Relaxed point defects in Bi24V2O41 (P222)

Each is one defect in a periodic cell, named by the atoms that it adds and removes. Nearby atoms may have rearranged, and its site needn't be the most stable one. Unless it was free, the lattice is the bulk crystal's, which may come from another functional.

Sn in place of one Bi atom (Bi23O41SnV2, charge +1), loosely relaxed in r2SCAN:
67
Lattice="0 -10.2655 0 -10.2714 0 0 0 0 -10.322" pbc="T T T"
O -5.743 -10.013 -10.286
O -2.75 -6.505 -10.269
O -2.646 -3.77 -10.273
O -7.695 -6.625 -10.248
Bi -6.89 -1.734 -10.238
Bi -3.58 -8.511 -10.005
O -8.607 -9.409 -9.628
O -5.175 -2.449 -9.052
O -0.621 -0.755 -9.104
O -5.267 -7.658 -8.943
Bi -7.044 -5.37 -8.597
Bi -3.376 -4.854 -8.513
Bi -9.975 -3.205 -8.537
Bi -0.398 -6.897 -8.429
O -8.133 -2.048 -8.253
O -2.195 -8.142 -8.152
O -1.426 -5.154 -7.765
O -8.984 -5.036 -7.844
O -3.793 -10.258 -7.703
O -6.456 -10.193 -7.442
O -3.052 -2.989 -7.306
O -7.29 -7.179 -7.2
Bi -4.925 -1.744 -7.078
Bi -8.466 -0.248 -7.035
Bi -1.858 -9.929 -6.94
Bi -5.458 -8.343 -6.929
O -0.01 -7.634 -6.487
O -0.052 -2.6 -6.545
O -4.11 -6.057 -6.213
O -6.131 -4.09 -6.139
Bi -1.834 -3.323 -5.505
Bi -8.494 -6.947 -5.382
O -7.85 -1.357 -5.253
V -5.149 -5.137 -5.182
O -7.785 -8.895 -5.085
O -2.56 -8.912 -5.12
O -2.541 -1.377 -5.077
Bi -8.459 -3.341 -4.963
Bi -1.814 -6.97 -4.741
O -6.158 -6.223 -4.287
O -4.175 -4.184 -4.11
O -10.229 -2.715 -3.833
O -0.045 -7.758 -3.712
Bi -8.432 -10.074 -3.386
Bi -5.329 -1.929 -3.406
Bi -1.814 -0.311 -3.332
Bi -4.904 -8.524 -3.25
O -7.171 -3.129 -3.139
O -3.08 -7.273 -2.977
O -6.458 -0.162 -2.823
O -8.895 -5.29 -2.594
O -3.754 -0.003 -2.572
O -1.366 -5.2 -2.488
O -2.072 -2.137 -2.102
O -8.098 -8.345 -1.984
Bi -0.258 -3.405 -1.868
Bi -6.973 -4.947 -1.836
Bi -9.927 -7.064 -1.749
Bi -3.323 -5.427 -1.744
O -5.067 -2.554 -1.397
O -5.228 -7.682 -1.328
O -9.374 -1.183 -1.091
O -0.74 -9.211 -0.932
Bi -3.376 -1.803 -0.291
Sn -6.882 -8.431 -0.242
O -7.655 -3.926 -0.071
V -9.994 -10.252 -0.027

Sn in place of one Bi atom (Bi47O82SnV4, charge -1), relaxed in r2SCAN:
134
Lattice="10.2714 10.2655 0 10.2714 -10.2655 0 0 10.2655 -10.322" pbc="T T T"
O 12.951 3.832 -10.278
O 7.58 6.493 -10.307
O 12.935 6.537 -10.314
V 10.165 10.243 -10.295
O 15.583 10.157 -10.298
O 5.079 10.265 -10.319
O 12.898 14.034 -10.316
O 7.646 16.642 -10.309
Bi 17.004 11.98 -10.169
Bi 3.442 8.552 -10.149
Bi 13.794 8.718 -10.12
Bi 6.802 11.945 -10.114
O 11.267 1.013 -9.319
O 9.152 9.203 -9.344
O 19.598 9.282 -9.279
O 10.995 11.25 -9.171
O 5.099 7.705 -8.975
O 5.159 12.834 -8.952
O 15.395 7.704 -8.939
O 15.475 12.871 -8.933
Bi 13.58 5.001 -8.573
Bi 6.968 5.322 -8.592
Bi 17.273 5.298 -8.557
Bi 13.586 15.14 -8.586
Bi 9.96 3.29 -8.509
Bi 10.607 7.017 -8.521
Bi 9.987 13.5 -8.496
Bi 10.593 17.222 -8.492
O 8.189 2.062 -8.214
O 2.105 8.21 -8.214
O 12.368 8.266 -8.214
O 8.154 12.336 -8.191
O 8.911 5.076 -7.815
O 11.645 5.245 -7.785
O 8.938 15.309 -7.781
O 11.659 15.451 -7.79
O 6.495 10.205 -7.64
O 16.798 10.198 -7.62
O 3.758 10.35 -7.626
O 14.103 10.277 -7.574
O 7.191 7.2 -7.252
O 17.513 7.176 -7.258
O 13.352 3.107 -7.227
O 13.347 13.312 -7.233
Bi 12.071 -0.274 -6.98
Bi 8.487 0.289 -6.99
Bi 15.145 1.85 -6.986
Bi 5.377 8.432 -7.011
Bi 15.69 8.429 -6.977
Bi 12.114 10.023 -6.96
Bi 8.466 10.528 -6.999
Bi 15.196 12.096 -7.007
O 10.235 -2.636 -6.521
O 10.34 2.63 -6.539
O 10.211 7.678 -6.545
O 10.345 12.873 -6.512
O 6.146 4.122 -6.142
O 16.391 4.122 -6.13
O 4.148 6.146 -6.143
O 14.392 6.155 -6.141
Bi 8.445 6.95 -5.475
Bi 12.095 3.326 -5.443
Bi 18.729 6.939 -5.447
Bi 12.112 13.597 -5.441
O 12.786 -1.358 -5.223
O 7.743 1.369 -5.232
V 5.147 5.136 -5.159
V 15.392 5.143 -5.158
O 12.777 8.904 -5.192
O 7.778 11.619 -5.224
O 7.761 -1.374 -5.111
O 12.773 1.362 -5.11
O 7.754 8.904 -5.116
O 12.804 11.648 -5.063
Bi 12.118 -3.314 -4.857
Bi 8.416 3.328 -4.883
Bi 18.712 3.315 -4.875
Bi 12.082 6.949 -4.879
O 4.145 4.128 -4.179
O 14.392 4.144 -4.161
O 6.152 6.145 -4.178
O 16.399 6.161 -4.193
O 10.351 -2.596 -3.78
O 10.181 2.615 -3.806
O 10.317 7.648 -3.795
O 10.215 12.906 -3.781
Bi 15.217 -1.837 -3.297
Bi 8.45 -0.264 -3.345
Bi 12.105 0.277 -3.327
Bi 5.359 1.839 -3.31
Bi 15.628 1.845 -3.29
Bi 15.13 8.432 -3.328
Bi 8.463 9.997 -3.349
Bi 12.062 10.55 -3.319
O 13.356 -3.036 -3.064
O 7.187 3.061 -3.088
O 17.471 3.075 -3.072
O 13.321 7.182 -3.077
O 3.749 -0.071 -2.672
O 14.073 -0.068 -2.708
O 6.481 0.058 -2.706
O 16.773 0.077 -2.712
O 11.632 -5.166 -2.486
O 8.92 -5.05 -2.517
O 11.602 5.076 -2.518
O 8.902 5.184 -2.517
O 12.378 2.12 -2.174
O 8.168 -2.055 -2.119
O 2.093 2.066 -2.086
O 8.16 8.206 -2.129
Bi 10.572 -6.961 -1.811
Bi 9.978 -3.266 -1.814
Bi 10.544 3.296 -1.846
Bi 17.245 4.949 -1.752
Bi 13.554 5.322 -1.754
Bi 9.948 6.979 -1.823
Bi 13.573 -4.86 -1.697
Bi 6.96 4.913 -1.725
O 5.143 -2.575 -1.369
O 15.466 -2.563 -1.331
O 15.341 2.536 -1.32
O 5.111 2.556 -1.337
O 11.226 -0.962 -0.956
O 9.2 0.945 -1.032
O 19.575 0.979 -1.038
O 11.268 9.277 -1.022
Sn 13.574 1.779 -0.263
Bi 6.811 -1.707 -0.202
Bi 3.441 1.731 -0.154
Bi 17.133 -1.739 -0.122
O 7.606 -6.435 -0.029
V 0.012 0.007 -0.003
O 7.592 3.735 -0.033
O 12.944 6.449 -0.019

Sn in place of one Bi atom (Bi47O82SnV4, atomic moments summing to 0.8 μB), relaxed in r2SCAN:
134
Lattice="10.2714 10.2655 0 10.2714 -10.2655 0 0 10.2655 -10.322" pbc="T T T"
O 12.933 3.801 -10.29
O 7.577 6.466 -10.305
O 5.116 10.269 -10.317
V 10.198 10.25 -10.294
O 12.965 14.016 -10.294
O 7.577 16.78 -10.283
Bi 13.654 8.621 -10.16
Bi 3.439 8.554 -10.146
Bi 6.799 11.982 -10.128
Bi 17.057 12.001 -10.119
O 11.222 0.983 -9.298
O 9.171 9.252 -9.316
O 19.524 9.265 -9.321
O 11.112 11.228 -9.211
O 5.089 7.702 -8.974
O 15.35 7.793 -8.995
O 5.145 12.837 -8.962
O 15.432 12.908 -8.958
Bi 13.56 4.96 -8.579
Bi 6.957 5.335 -8.572
Bi 17.226 5.339 -8.552
Bi 13.573 15.184 -8.573
Bi 9.976 3.295 -8.494
Bi 10.552 7.005 -8.51
Bi 9.971 13.535 -8.492
Bi 10.561 17.245 -8.499
O 8.169 2.077 -8.225
O 2.083 8.219 -8.225
O 12.341 8.262 -8.234
O 8.152 12.333 -8.201
O 8.908 5.081 -7.817
O 11.618 5.228 -7.806
O 8.903 15.334 -7.809
O 11.624 15.463 -7.815
O 16.763 10.229 -7.677
O 6.481 10.21 -7.633
O 3.749 10.348 -7.637
O 14.056 10.334 -7.551
O 17.465 7.209 -7.262
O 13.327 3.092 -7.241
O 7.182 7.2 -7.248
O 13.335 13.359 -7.211
Bi 12.062 -0.27 -6.984
Bi 8.45 0.287 -6.997
Bi 15.138 1.847 -6.995
Bi 5.364 8.438 -7.012
Bi 15.633 8.473 -7.021
Bi 12.074 10.03 -6.964
Bi 8.445 10.537 -6.986
Bi 15.16 12.139 -7.007
O 10.202 -2.61 -6.532
O 10.324 2.628 -6.521
O 10.195 7.668 -6.535
O 10.33 12.886 -6.516
O 16.392 4.149 -6.168
O 14.381 6.166 -6.159
O 6.152 4.137 -6.125
O 4.143 6.15 -6.127
Bi 8.428 6.945 -5.454
Bi 18.694 6.958 -5.46
Bi 12.096 3.333 -5.438
Bi 12.091 13.599 -5.419
O 12.777 -1.364 -5.227
O 7.747 1.376 -5.223
V 15.384 5.153 -5.181
O 12.771 8.905 -5.208
O 7.746 11.627 -5.212
O 7.74 -1.35 -5.117
O 12.777 1.376 -5.092
V 5.141 5.138 -5.145
O 7.731 8.895 -5.09
O 12.785 11.65 -5.073
Bi 12.086 -3.315 -4.877
Bi 8.455 3.318 -4.852
Bi 18.706 3.321 -4.878
Bi 12.083 6.95 -4.894
O 4.14 4.123 -4.166
O 14.387 4.138 -4.199
O 6.144 6.146 -4.157
O 16.384 6.158 -4.194
O 10.323 -2.605 -3.791
O 10.224 2.593 -3.762
O 10.314 7.638 -3.795
O 10.195 12.881 -3.784
Bi 15.161 -1.849 -3.346
Bi 8.45 -0.27 -3.343
Bi 12.089 0.271 -3.328
Bi 5.363 1.831 -3.315
Bi 15.646 1.833 -3.311
Bi 15.136 8.437 -3.332
Bi 8.449 9.998 -3.333
Bi 12.061 10.545 -3.327
O 13.335 -3.066 -3.083
O 7.187 3.067 -3.066
O 17.471 3.073 -3.083
O 13.32 7.188 -3.085
O 14.062 -0.075 -2.757
O 3.751 -0.066 -2.674
O 6.487 0.064 -2.691
O 16.767 0.071 -2.656
O 11.616 -5.198 -2.516
O 8.902 -5.069 -2.52
O 11.63 5.049 -2.505
O 8.915 5.179 -2.492
O 8.157 -2.058 -2.117
O 12.418 2.029 -2.055
O 2.077 2.057 -2.09
O 8.177 8.207 -2.079
Bi 10.549 -6.975 -1.815
Bi 9.96 -3.281 -1.823
Bi 10.602 3.254 -1.789
Bi 6.959 4.92 -1.76
Bi 17.222 4.928 -1.763
Bi 13.585 5.348 -1.765
Bi 9.987 6.966 -1.826
Bi 13.553 -4.918 -1.733
O 5.137 -2.569 -1.369
O 15.425 -2.52 -1.364
O 15.373 2.62 -1.369
O 5.089 2.565 -1.349
O 11.209 -1.006 -0.97
O 9.253 0.989 -1.016
O 19.544 0.991 -1.026
O 11.234 9.271 -1.028
Bi 6.806 -1.714 -0.199
Bi 17.116 -1.741 -0.217
Bi 3.431 1.712 -0.174
Sn 13.782 1.821 -0.244
O 7.584 -6.481 -0.037
O 12.907 -3.782 -0.019
V 20.52 -0.005 -0.007
O 15.152 0.21 -0.003
O 7.574 3.812 -0.015
O 12.933 6.458 -0.031

Cd in place of one Bi atom (Bi23CdO41V2, charge -1), loosely relaxed in r2SCAN:
67
Lattice="0 -10.2655 0 -10.2714 0 0 0 0 -10.322" pbc="T T T"
O -7.813 -6.461 -10.258
O -2.629 -3.749 -10.287
O -5.491 -10.006 -10.227
Bi -6.801 -1.622 -10.192
Bi -3.699 -8.568 -10.103
O -9.06 -9.384 -9.424
O -0.93 -0.965 -9.332
O -5.152 -2.477 -9.007
O -5.02 -7.514 -8.802
Bi -6.997 -5.393 -8.594
Bi -3.299 -4.951 -8.591
Bi -0.301 -6.982 -8.499
Bi -9.9 -3.261 -8.515
O -2.048 -8.21 -8.192
O -8.134 -2.006 -8.234
O -1.355 -5.216 -7.824
O -8.89 -5.023 -7.732
O -3.758 -0.031 -7.67
O -6.44 -10.19 -7.481
O -3.05 -3.053 -7.278
O -7.206 -7.195 -7.19
Bi -1.791 -9.989 -7.012
Bi -4.881 -1.793 -7.038
Bi -8.429 -0.244 -6.973
Bi -5.364 -8.369 -6.916
O -10.175 -7.657 -6.531
O -0.046 -2.606 -6.544
O -4.096 -6.086 -6.163
O -6.131 -4.107 -6.114
Bi -1.828 -3.323 -5.486
Bi -8.45 -6.958 -5.394
O -2.503 -8.92 -5.237
V -5.123 -5.126 -5.155
O -7.771 -1.394 -5.228
O -7.765 -8.913 -5.069
O -2.544 -1.387 -5.083
Bi -1.817 -6.958 -4.896
Bi -8.443 -3.351 -4.897
O -6.103 -6.185 -4.205
O -4.134 -4.124 -4.151
O -0.083 -7.689 -3.797
O -10.219 -2.671 -3.802
Bi -5.396 -1.89 -3.352
Bi -1.831 -0.256 -3.351
Bi -8.478 -10.022 -3.319
Bi -4.954 -8.444 -3.204
O -3.069 -7.223 -3.133
O -7.176 -3.14 -3.095
O -6.512 -0.134 -2.721
O -3.768 -10.198 -2.616
O -1.395 -5.115 -2.562
O -8.942 -5.232 -2.532
O -8.197 -8.237 -2.13
O -2.074 -2.057 -2.089
Bi -9.986 -7.055 -1.805
Bi -3.341 -5.467 -1.778
Bi -0.301 -3.373 -1.846
Bi -7.032 -4.991 -1.683
O -5.079 -2.509 -1.359
O -5.036 -7.549 -1.317
O -0.839 -9.289 -1.086
O -9.293 -1.114 -1.08
Cd -6.991 -8.477 -0.157
Bi -3.349 -1.769 -0.235
V -10.175 -0.042 -0.056
O -2.654 -6.481 -0.002
O -7.622 -3.787 -0.013

Cd in place of one Bi atom (Bi23CdO41V2, charge +1), loosely relaxed in r2SCAN:
67
Lattice="0 -10.2655 0 -10.2714 0 0 0 0 -10.322" pbc="T T T"
O -7.814 -6.364 -10.239
O -5.966 -0.004 -10.235
Bi -3.541 -8.436 -10.071
Bi -6.854 -1.799 -10.101
O -0.809 -1.06 -9.45
O -9.244 -9.198 -9.286
O -5.174 -2.519 -8.957
O -5.103 -7.635 -8.867
Bi -3.292 -4.863 -8.551
Bi -0.252 -6.942 -8.5
Bi -6.96 -5.463 -8.492
Bi -9.935 -3.295 -8.525
O -2.066 -8.156 -8.252
O -8.124 -1.941 -8.34
O -1.324 -5.134 -7.853
O -8.865 -5.014 -7.704
O -3.757 -0.005 -7.724
O -6.405 -10.2 -7.367
O -3.017 -3.015 -7.336
O -7.2 -7.213 -7.158
Bi -1.797 -9.948 -7.032
Bi -4.848 -1.757 -6.998
Bi -5.323 -8.378 -6.904
Bi -8.405 -0.213 -6.883
O -0.012 -2.558 -6.584
O -10.215 -7.639 -6.533
O -4.155 -6.075 -6.164
O -6.134 -4.052 -6.056
Bi -1.786 -3.299 -5.52
Bi -8.506 -6.98 -5.357
O -2.533 -8.905 -5.277
O -7.759 -1.421 -5.205
O -2.549 -1.366 -5.173
O -7.866 -8.955 -5.066
V -5.14 -5.108 -5.119
Bi -1.852 -6.944 -4.893
Bi -8.436 -3.376 -4.91
O -6.137 -6.116 -4.123
O -4.104 -4.147 -4.121
O -0.099 -7.678 -3.82
O -10.25 -2.675 -3.834
Bi -5.43 -1.895 -3.355
Bi -1.861 -0.271 -3.395
Bi -8.475 -10.024 -3.249
Bi -4.961 -8.479 -3.208
O -3.051 -7.248 -3.099
O -7.204 -3.158 -3.09
O -6.465 -0.083 -2.824
O -3.78 -10.224 -2.604
O -1.412 -5.114 -2.565
O -8.98 -5.241 -2.513
O -8.171 -8.175 -2.16
O -2.128 -2.083 -2.131
Bi -0.339 -3.401 -1.892
Bi -10.011 -7.08 -1.82
Bi -3.368 -5.46 -1.826
Bi -7.032 -5.039 -1.766
O -5.082 -7.658 -1.29
O -5.197 -2.464 -1.306
O -0.571 -9.504 -1.244
O -8.723 -1.022 -0.823
Bi -3.355 -1.774 -0.284
Cd -7.018 -8.403 -0.155
O -7.617 -3.708 -0.072
O -2.648 -6.507 -0.049
O -2.678 -3.763 -0.013
V -9.991 -0.068 -0.007

Cd in place of one Bi atom (Bi23CdO41V2, atomic moments summing to 0.9 μB), loosely relaxed in r2SCAN:
67
Lattice="0 -10.2655 0 -10.2714 0 0 0 0 -10.322" pbc="T T T"
O -5.737 -10.129 -10.198
O -7.816 -6.416 -10.224
Bi -6.822 -1.738 -10.159
Bi -3.593 -8.459 -10.071
O -0.907 -1.024 -9.409
O -9.27 -9.206 -9.302
O -5.123 -2.519 -8.986
O -5.073 -7.574 -8.83
Bi -3.272 -4.866 -8.57
Bi -0.242 -6.956 -8.507
Bi -6.962 -5.437 -8.523
Bi -9.893 -3.271 -8.525
O -2.044 -8.181 -8.271
O -8.115 -1.966 -8.287
O -1.325 -5.165 -7.84
O -8.864 -5.014 -7.71
O -3.748 -0.004 -7.723
O -6.415 -10.198 -7.391
O -2.998 -3.022 -7.317
O -7.204 -7.206 -7.157
Bi -1.783 -9.954 -7.046
Bi -4.843 -1.767 -7.032
Bi -5.342 -8.37 -6.895
Bi -8.41 -0.25 -6.901
O -0.001 -2.575 -6.563
O -10.207 -7.649 -6.534
O -4.142 -6.075 -6.187
O -6.135 -4.064 -6.063
Bi -1.778 -3.299 -5.508
Bi -8.487 -6.994 -5.355
O -2.534 -8.898 -5.293
O -7.754 -1.425 -5.197
V -5.135 -5.122 -5.138
O -2.534 -1.37 -5.145
O -7.828 -8.955 -5.043
Bi -1.854 -6.94 -4.912
Bi -8.424 -3.383 -4.892
O -6.128 -6.161 -4.177
O -4.114 -4.161 -4.127
O -0.12 -7.683 -3.816
O -10.22 -2.682 -3.816
Bi -5.402 -1.913 -3.367
Bi -1.844 -0.244 -3.387
Bi -8.483 -10.058 -3.25
Bi -4.977 -8.474 -3.208
O -3.086 -7.23 -3.139
O -7.183 -3.163 -3.077
O -6.489 -0.132 -2.746
O -3.777 -10.213 -2.625
O -1.416 -5.111 -2.569
O -8.972 -5.25 -2.518
O -8.21 -8.217 -2.135
O -2.073 -2.053 -2.124
Bi -0.327 -3.399 -1.87
Bi -10.03 -7.081 -1.819
Bi -3.374 -5.464 -1.822
Bi -7.043 -5.032 -1.716
O -5.075 -2.534 -1.369
O -5.072 -7.608 -1.306
O -0.766 -9.388 -1.181
O -8.986 -0.987 -0.902
Bi -3.331 -1.777 -0.277
Cd -7.019 -8.432 -0.163
O -2.658 -6.517 -0.055
O -7.631 -3.779 -0.033
O -2.607 -3.759 -0.008
V -10.13 -0.016 -0.015

Na in place of one Bi atom (Bi23NaO41V2, charge -2), loosely relaxed in r2SCAN:
67
Lattice="0 -10.2655 0 -10.2714 0 0 0 0 -10.322" pbc="T T T"
O -5.157 -10.26 -10.304
O -7.907 -6.385 -10.319
O -2.689 -3.772 -10.305
Bi -3.672 -8.574 -10.154
Bi -6.79 -1.591 -10.158
O -9.21 -9.322 -9.33
O -0.941 -1.006 -9.309
O -5.155 -2.522 -8.978
O -5.067 -7.606 -8.855
Bi -7.024 -5.432 -8.636
Bi -3.29 -4.963 -8.611
Bi -0.293 -7.01 -8.514
Bi -9.918 -3.278 -8.513
O -2.055 -8.209 -8.184
O -8.162 -2.021 -8.225
O -1.347 -5.216 -7.83
O -8.883 -5.025 -7.719
O -6.473 -10.21 -7.583
O -3.754 -0.062 -7.628
O -3.061 -3.075 -7.251
O -7.22 -7.215 -7.207
Bi -1.784 -9.987 -7.003
Bi -5.382 -8.412 -6.961
Bi -4.877 -1.832 -7.009
Bi -8.442 -0.265 -6.966
O -0.059 -2.601 -6.551
O -10.172 -7.67 -6.537
O -4.127 -6.139 -6.153
O -6.122 -4.112 -6.134
Bi -1.817 -3.321 -5.465
Bi -8.456 -6.974 -5.401
O -2.49 -8.908 -5.239
V -5.126 -5.135 -5.164
O -7.73 -1.412 -5.241
O -7.76 -8.931 -5.08
O -2.523 -1.378 -5.089
Bi -1.82 -6.946 -4.88
Bi -8.423 -3.358 -4.87
O -6.121 -6.155 -4.189
O -4.118 -4.127 -4.186
O -0.075 -7.657 -3.794
O -10.203 -2.646 -3.799
Bi -8.473 -9.999 -3.291
Bi -5.392 -1.868 -3.331
Bi -1.824 -0.24 -3.344
Bi -4.967 -8.408 -3.194
O -3.079 -7.198 -3.137
O -7.17 -3.128 -3.096
O -3.771 -10.175 -2.667
O -6.512 -0.13 -2.691
O -1.41 -5.061 -2.571
O -8.933 -5.207 -2.547
O -8.158 -8.206 -2.178
O -2.098 -2.037 -2.12
Bi -9.901 -7.036 -1.783
Bi -3.337 -5.414 -1.751
Bi -0.346 -3.325 -1.839
Bi -7.032 -4.996 -1.653
O -5.101 -2.532 -1.351
O -5.034 -7.565 -1.3
O -0.896 -9.315 -1.065
O -9.256 -1.053 -1.032
Na -6.907 -8.448 -0.161
Bi -3.448 -1.689 -0.18
O -2.627 -6.457 -0.006
O -7.577 -3.72 -0.018
V -10.212 -0.031 -0.014

Na in place of one Bi atom (Bi23NaO41V2), loosely relaxed in r2SCAN:
67
Lattice="0 -10.2655 0 -10.2714 0 0 0 0 -10.322" pbc="T T T"
V -10.023 -10.153 -10.271
O -2.706 -6.468 -10.312
O -2.657 -3.757 -10.298
O -5.743 -10.078 -10.23
O -7.65 -6.549 -10.158
Bi -6.935 -1.84 -10.236
Bi -3.416 -8.469 -10.007
O -8.659 -9.313 -9.466
O -5.192 -2.461 -9.036
O -0.601 -0.756 -9.049
O -5.186 -7.67 -8.94
Bi -0.312 -6.863 -8.525
Bi -3.345 -4.846 -8.532
Bi -9.997 -3.19 -8.513
Bi -7.003 -5.308 -8.44
O -2.129 -8.115 -8.192
O -8.125 -2.055 -8.245
O -1.385 -5.147 -7.82
O -8.983 -5.019 -7.81
O -3.731 -0.001 -7.726
O -6.431 -10.185 -7.412
O -3.041 -3.009 -7.293
O -7.248 -7.138 -7.165
Bi -4.89 -1.715 -7.08
Bi -8.433 -0.27 -6.966
Bi -1.819 -9.889 -6.916
Bi -5.44 -8.303 -6.903
O -10.224 -7.663 -6.622
O -0.052 -2.593 -6.523
O -4.233 -6.056 -6.292
O -6.213 -4.081 -6.116
Bi -1.833 -3.325 -5.468
Bi -8.602 -7.004 -5.3
V -5.182 -5.124 -5.193
O -7.818 -1.385 -5.206
O -7.714 -8.89 -5.064
O -2.636 -8.892 -5.143
O -2.519 -1.365 -5.079
Bi -8.488 -3.356 -4.877
Bi -1.723 -7.022 -4.681
O -6.129 -6.177 -4.213
O -4.136 -4.167 -4.198
O -10.259 -7.947 -3.916
O -10.268 -2.65 -3.796
Bi -5.358 -1.913 -3.401
Bi -8.44 -9.981 -3.306
Bi -4.88 -8.539 -3.267
Bi -1.786 -0.329 -3.318
O -7.157 -3.112 -3.093
O -3.052 -7.287 -2.957
O -6.43 -0.143 -2.807
O -3.733 -10.249 -2.563
O -9.022 -5.111 -2.622
O -1.462 -5.131 -2.588
O -2.104 -2.122 -2.111
O -8.01 -8.322 -1.953
Na -10.048 -7.118 -1.851
Bi -0.259 -3.511 -1.873
Bi -3.369 -5.424 -1.79
Bi -7.12 -5.014 -1.848
O -5.065 -2.552 -1.395
O -5.162 -7.683 -1.329
O -9.364 -1.007 -1.067
O -0.816 -9.08 -0.724
Bi -3.371 -1.787 -0.326
Bi -6.865 -8.421 -0.202
O -7.692 -3.953 -0.03

Na in place of one Bi atom (Bi23NaO41V2, charge -1, atomic moments summing to 0.9 μB), loosely relaxed in r2SCAN:
67
Lattice="0 -10.2655 0 -10.2714 0 0 0 0 -10.322" pbc="T T T"
O -5.271 -10.237 -10.276
O -7.907 -6.336 -10.287
O -2.651 -3.796 -10.303
Bi -3.693 -8.489 -10.085
Bi -6.78 -1.669 -10.14
O -0.917 -1.062 -9.394
O -9.308 -9.25 -9.252
O -5.141 -2.551 -8.959
O -5.104 -7.578 -8.805
Bi -7.011 -5.46 -8.568
Bi -3.31 -4.909 -8.555
Bi -0.297 -6.995 -8.503
Bi -9.907 -3.281 -8.533
O -8.151 -1.98 -8.28
O -2.077 -8.215 -8.239
O -1.362 -5.196 -7.816
O -8.879 -5.009 -7.693
O -3.777 -0.032 -7.638
O -6.477 -10.198 -7.541
O -3.052 -3.052 -7.267
O -7.244 -7.214 -7.179
Bi -1.802 -9.978 -7.015
Bi -4.878 -1.809 -7.002
Bi -5.409 -8.408 -6.903
Bi -8.447 -0.265 -6.927
O -0.039 -2.574 -6.578
O -10.217 -7.663 -6.525
O -4.134 -6.106 -6.163
O -6.125 -4.09 -6.09
Bi -1.783 -3.312 -5.488
Bi -8.495 -6.997 -5.359
O -2.505 -8.91 -5.255
O -7.722 -1.433 -5.236
O -7.795 -8.954 -5.066
V -5.131 -5.135 -5.139
O -2.521 -1.378 -5.115
Bi -1.84 -6.946 -4.877
Bi -8.404 -3.381 -4.881
O -6.131 -6.17 -4.183
O -4.118 -4.156 -4.138
O -0.101 -7.677 -3.789
O -10.213 -2.677 -3.816
Bi -1.839 -0.239 -3.361
Bi -5.393 -1.899 -3.339
Bi -8.475 -10.026 -3.241
Bi -5 -8.445 -3.165
O -3.096 -7.222 -3.129
O -7.173 -3.148 -3.092
O -6.495 -0.141 -2.702
O -3.776 -10.195 -2.637
O -1.417 -5.097 -2.551
O -8.952 -5.225 -2.535
O -8.163 -8.204 -2.169
O -2.086 -2.054 -2.119
Bi -0.331 -3.381 -1.865
Bi -9.934 -7.07 -1.782
Bi -3.369 -5.457 -1.78
Bi -7.043 -5.021 -1.66
O -5.056 -7.561 -1.28
O -5.086 -2.546 -1.347
O -0.818 -9.363 -1.121
O -9.037 -0.964 -0.94
Bi -3.362 -1.766 -0.233
Na -6.966 -8.43 -0.125
O -2.677 -6.522 -0.016
O -7.597 -3.681 -0.046
V -10.161 -0.023 -0.001

Cu in place of one Bi atom (Bi23CuO41V2, charge -2), loosely relaxed in r2SCAN:
67
Lattice="0 -10.2655 0 -10.2714 0 0 0 0 -10.322" pbc="T T T"
Cu -6.994 -8.174 -10.277
O -2.44 -6.417 -10.267
O -2.54 -3.691 -10.277
Bi -6.899 -1.652 -10.303
O -7.917 -6.561 -10.157
Bi -3.605 -8.331 -9.985
O -1.083 -1.086 -9.43
O -9.427 -9.354 -9.239
O -5.13 -2.348 -9.095
Bi -6.926 -5.554 -8.554
Bi -3.204 -4.884 -8.599
Bi -9.866 -3.316 -8.579
O -4.868 -7.434 -8.549
Bi -0.207 -6.981 -8.492
O -8.137 -1.966 -8.354
O -2 -8.152 -8.19
O -1.275 -5.148 -7.8
O -3.738 -10.23 -7.68
O -8.799 -4.99 -7.713
O -6.401 -10.129 -7.578
O -3.027 -3.003 -7.295
O -7.127 -7.175 -7.057
Bi -4.866 -1.75 -7.114
Bi -1.751 -9.948 -7.03
Bi -8.386 -0.22 -7.034
Bi -5.299 -8.389 -6.736
O -0.011 -2.591 -6.625
O -10.103 -7.71 -6.546
O -6.063 -4.09 -6.154
O -4.094 -6.147 -6.06
Bi -1.764 -3.264 -5.519
O -2.5 -8.898 -5.292
Bi -8.47 -7.062 -5.272
O -7.755 -1.452 -5.303
O -7.771 -9.039 -5.07
V -5.14 -5.143 -5.127
O -2.47 -1.321 -5.138
Bi -8.38 -3.431 -5.042
Bi -1.873 -6.935 -4.777
O -6.201 -6.121 -4.194
O -4.152 -4.162 -4.101
O -10.132 -2.753 -3.891
O -0.089 -7.781 -3.792
Bi -8.63 -10.166 -3.375
Bi -5.372 -1.975 -3.439
Bi -2.033 -0.084 -3.362
O -7.129 -3.295 -3.221
O -3.004 -7.324 -3.043
O -6.754 -0.483 -2.673
O -1.256 -5.212 -2.608
O -3.991 -0.076 -2.634
O -8.867 -5.331 -2.535
Bi -5.585 -8.68 -2.386
O -8.138 -8.337 -2.308
O -2.036 -2.067 -2.191
Bi -0.279 -3.412 -1.935
Bi -9.899 -7.114 -1.806
Bi -3.296 -5.559 -1.809
Bi -6.951 -4.97 -1.758
O -5.079 -2.585 -1.439
O -0.929 -9.362 -1.109
O -4.833 -7.052 -1.038
O -9.229 -1.061 -0.991
O -5.728 -9.496 -0.396
Bi -3.306 -1.764 -0.355
O -7.634 -3.72 -0.138
V -0.019 -0.076 -0.026
